Relaxed surfaces of AgInS2 (Fd-3m)

Miller indices refer to the conventional cell with roughly a = 10.8 Å. A slab's termination, or an adsorbate's site, needn't be the most stable one. Unless it was free, the lattice is the bulk crystal's, which may come from another functional.

A (311) slab (16 Ag, 16 In and 32 S atoms), relaxed in r2SCAN with the first 28 atoms held:
64
Lattice="7.6627 0 0 -3.8314 12.7072 0 0 0 29.1032" pbc="T T F"
Ag 1.916 4.043 12.101
In 5.747 4.043 12.101
In 0 10.397 12.101
In 3.831 10.397 12.101
S 1.916 12.084 12.837
S -1.916 12.038 12.934
S -0.076 5.753 12.966
S 3.907 5.753 12.966
Ag 0 1.155 13.735
Ag 3.831 1.155 13.735
In -1.916 7.509 13.735
Ag 1.916 7.509 13.735
S 5.747 2.979 14.535
S -0.076 9.264 14.503
S 3.907 9.264 14.503
S 1.916 2.934 14.632
In 0 4.621 15.368
In 3.831 4.621 15.368
In -1.916 10.974 15.368
Ag 1.916 10.974 15.368
S 5.747 6.308 16.105
S 1.916 6.262 16.201
S -3.756 12.684 16.234
S -0.076 12.684 16.234
In 1.916 1.733 17.002
Ag 5.747 1.733 17.002
Ag 0 8.086 17.002
Ag 3.831 8.086 17.002
S 3.041 2.518 6.852
Ag 0.898 1.693 7.395
S 6.254 1.646 7.939
Ag 3.482 0.48 8.044
In -0.453 3.647 9.021
In 3.341 3.733 8.972
S 1.343 5.299 9.009
S 5.285 5.211 9.606
S 0.32 11.53 9.643
S -3.463 11.51 9.818
In 6.095 0.296 10.223
Ag 2.09 0.44 10.494
Ag 0.222 6.997 10.538
Ag 3.785 7.109 10.562
S 3.623 2.388 11.099
S -0.222 2.365 11.261
S -1.733 8.59 11.371
S 2.017 8.716 11.421
S 0.074 3.539 17.759
S 3.746 3.54 17.767
S 1.928 9.84 17.805
S -1.91 9.963 17.828
In 1.915 5.242 18.541
Ag 5.745 4.97 18.669
In -0.028 11.658 18.72
In 3.859 11.651 18.724
Ag -1.917 7.759 19.099
S 5.747 0.538 19.337
S 1.913 0.554 19.354
S 0.203 6.625 19.84
S 3.63 6.624 19.845
In 1.919 8.522 20.002
S 0.317 10.302 21.014
S 3.52 10.302 21.023
Ag -1.912 9.867 21.308
In 1.918 12.267 21.83
